Relaxed structures: Pm-3m TbMg(110) on P4/mmm FePt(100)

3 cells of TbMg(110) on 6 of FePt(100), with [1-1-1] along [021]; the film is strained by +1.8% and −2.1% in the plane and −0.4% along its normal. The learned potential PET-MAD placed the film on the substrate, for up to three pairs of terminations. DFT then relaxed up to 6 Å on each side of the interface, with the rest of the substrate held and the rest of the film rigid, and the same atoms of each slab alone.

The interface (30 Fe, 15 Mg, 30 Pt and 15 Tb atoms), relaxed in r2SCAN+rVV10:
90
Lattice="5.4544 3.7091 0 -5.4544 7.4183 0 0 0 38.4" pbc="T T F"
Fe 0 0 6.6
Fe -2.727 3.709 6.6
Fe 0 3.709 6.6
Fe 2.727 3.709 6.6
Fe -2.727 7.418 6.6
Fe 0 7.418 6.6
Pt -1.364 1.855 7.963
Pt 1.364 1.855 7.963
Pt -4.091 5.564 7.963
Pt -1.364 5.564 7.963
Pt 1.364 5.564 7.963
Pt -1.364 9.273 7.963
Fe 0 0 9.327
Fe -2.727 3.709 9.327
Fe 0 3.709 9.327
Fe 2.727 3.709 9.327
Fe -2.727 7.418 9.327
Fe 0 7.418 9.327
Pt -1.364 1.855 10.691
Pt 1.364 1.855 10.691
Pt -4.091 5.564 10.691
Pt -1.364 5.564 10.691
Pt 1.364 5.564 10.691
Pt -1.364 9.273 10.691
Fe 0 0 12.054
Fe -2.727 3.709 12.054
Fe 0 3.709 12.054
Fe 2.727 3.709 12.054
Fe -2.727 7.418 12.054
Fe 0 7.418 12.054
Pt -1.364 1.855 13.418
Pt 1.364 1.855 13.418
Pt -4.091 5.564 13.418
Pt -1.364 5.564 13.418
Pt 1.364 5.564 13.418
Pt -1.364 9.273 13.418
Fe 2.734 3.712 14.748
Fe 2.719 7.415 14.749
Fe 0 3.709 14.751
Fe -5.442 7.419 14.789
Fe -2.728 7.419 14.783
Fe -0.012 7.418 14.79
Pt -1.36 1.868 16.126
Pt 1.379 1.875 16.143
Pt -1.38 5.544 16.141
Pt 1.359 5.549 16.126
Pt -1.366 9.285 16.138
Pt 1.366 9.262 16.137
Fe -0.003 3.708 17.487
Fe 2.77 3.772 17.497
Fe -5.374 7.434 17.471
Fe -0.082 7.404 17.47
Fe 2.684 7.352 17.499
Fe -2.725 7.42 17.621
Pt -1.314 1.838 18.908
Pt 1.413 1.966 18.911
Pt -1.414 5.453 18.906
Pt 1.311 5.573 18.906
Pt 1.342 9.169 18.897
Pt -1.342 9.381 18.899
Mg -0.009 3.702 20.561
Tb -0.286 7.352 20.595
Tb -5.162 7.476 20.604
Mg 2.855 2.188 21.146
Mg -2.846 5.203 21.137
Tb 2.721 5.543 21.235
Mg -2.751 7.382 23.617
Mg 0.832 6.177 23.841
Tb -0.027 9.234 23.82
Tb 1.738 3.079 23.934
Tb -1.826 4.243 23.945
Mg 4.536 4.851 23.855
Mg -0.037 3.667 26.485
Tb 2.691 5.522 26.485
Tb -0.946 6.758 26.485
Tb -4.582 7.994 26.485
Mg 1.782 8.613 26.485
Mg -1.855 9.849 26.485
Mg 4.508 4.903 29.111
Mg 0.872 6.14 29.111
Mg -2.764 7.376 29.111
Tb 1.778 3.047 29.188
Tb -1.859 4.284 29.188
Tb -0.04 9.229 29.188
Tb 2.686 5.514 31.7
Tb -0.951 6.751 31.7
Tb -4.587 7.987 31.7
Mg -0.041 3.66 31.836
Mg 1.777 8.606 31.836
Mg -1.859 9.842 31.836

The strained slab of Pm-3m TbMg(110) alone (15 Mg and 15 Tb atoms), relaxed in r2SCAN+rVV10:
30
Lattice="5.4544 3.7091 0 -5.4544 7.4183 0 0 0 24" pbc="T T F"
Mg -0.044 3.664 6.654
Mg 1.774 8.61 6.654
Mg -1.862 9.846 6.654
Tb 2.684 5.519 6.847
Tb -0.952 6.755 6.847
Tb -4.589 7.992 6.847
Tb 1.775 3.049 9.291
Tb -1.861 4.285 9.292
Tb -0.043 9.231 9.291
Mg 4.503 4.904 9.398
Mg 0.866 6.14 9.398
Mg -2.77 7.377 9.398
Mg -0.041 3.669 12.002
Tb 2.686 5.523 12.002
Tb -0.95 6.76 12.002
Tb -4.587 7.996 12.002
Mg 1.777 8.614 12.002
Mg -1.86 9.851 12.002
Mg 4.503 4.905 14.628
Mg 0.867 6.141 14.628
Mg -2.769 7.378 14.628
Tb 1.773 3.049 14.704
Tb -1.863 4.285 14.704
Tb -0.045 9.231 14.704
Tb 2.681 5.516 17.217
Tb -0.956 6.752 17.217
Tb -4.592 7.989 17.217
Mg -0.046 3.662 17.353
Mg 1.772 8.607 17.353
Mg -1.864 9.844 17.353

The interface (30 Fe, 15 Mg, 30 Pt and 15 Tb atoms), relaxed in r2SCAN+rVV10:
90
Lattice="5.4544 3.7091 0 -5.4544 7.4183 0 0 0 38.4" pbc="T T F"
Pt -1.364 1.855 6.559
Pt 1.364 1.855 6.559
Pt -4.091 5.564 6.559
Pt -1.364 5.564 6.559
Pt 1.364 5.564 6.559
Pt -1.364 9.273 6.559
Fe 0 0 7.922
Fe -2.727 3.709 7.922
Fe 0 3.709 7.922
Fe 2.727 3.709 7.922
Fe -2.727 7.418 7.922
Fe 0 7.418 7.922
Pt -1.364 1.855 9.286
Pt 1.364 1.855 9.286
Pt -4.091 5.564 9.286
Pt -1.364 5.564 9.286
Pt 1.364 5.564 9.286
Pt -1.364 9.273 9.286
Fe 0 0 10.649
Fe -2.727 3.709 10.649
Fe 0 3.709 10.649
Fe 2.727 3.709 10.649
Fe -2.727 7.418 10.649
Fe 0 7.418 10.649
Pt -1.364 1.855 12.013
Pt 1.364 1.855 12.013
Pt -4.091 5.564 12.013
Pt -1.364 5.564 12.013
Pt 1.364 5.564 12.013
Pt -1.364 9.273 12.013
Fe 0 0 13.377
Fe -2.727 3.709 13.377
Fe 0 3.709 13.377
Fe 2.727 3.709 13.377
Fe -2.727 7.418 13.377
Fe 0 7.418 13.377
Pt -1.364 1.855 14.702
Pt -1.381 5.591 14.719
Pt -1.347 9.245 14.719
Pt 1.37 1.864 14.756
Pt -4.091 5.564 14.759
Pt 1.357 5.554 14.756
Fe -0.081 3.716 15.961
Fe 2.808 3.702 15.961
Fe 0.044 0.03 16.08
Fe 0.034 7.372 16.09
Fe 2.683 7.388 16.08
Fe -2.761 7.465 16.089
Pt -1.364 1.855 17.421
Pt -1.426 5.562 17.457
Pt -1.301 9.275 17.458
Pt 1.396 2.178 17.593
Pt 1.331 5.241 17.592
Pt -4.091 5.564 17.575
Fe 0.012 7.31 18.542
Fe -2.739 7.526 18.541
Fe 0.213 0.182 18.616
Fe 2.514 7.236 18.617
Fe -0.399 3.726 18.701
Fe 3.125 3.693 18.701
Mg -1.363 1.856 20.601
Tb -2.007 5.327 20.575
Tb -0.72 9.512 20.576
Tb 1.364 3.712 20.866
Mg 0.966 6.843 20.972
Mg -3.693 7.999 20.971
Mg -4.091 5.563 23.358
Mg 3.154 3.042 23.508
Mg -0.43 4.375 23.508
Tb -1.364 7.418 23.519
Tb 0.379 1.241 23.618
Tb 2.345 6.175 23.618
Tb 1.363 3.708 26.171
Tb -2.274 4.944 26.171
Mg 4.09 5.563 26.171
Mg 0.454 6.799 26.171
Mg -3.183 8.035 26.171
Tb -0.456 9.89 26.171
Mg 3.18 3.09 28.797
Mg -0.456 4.326 28.797
Mg 1.362 9.272 28.797
Tb 0.45 1.234 28.874
Tb 2.268 6.179 28.874
Tb -1.369 7.416 28.874
Tb 1.357 3.701 31.386
Tb -2.279 4.937 31.386
Tb -0.461 9.883 31.386
Mg 4.085 5.556 31.522
Mg 0.449 6.792 31.522
Mg -3.187 8.029 31.522
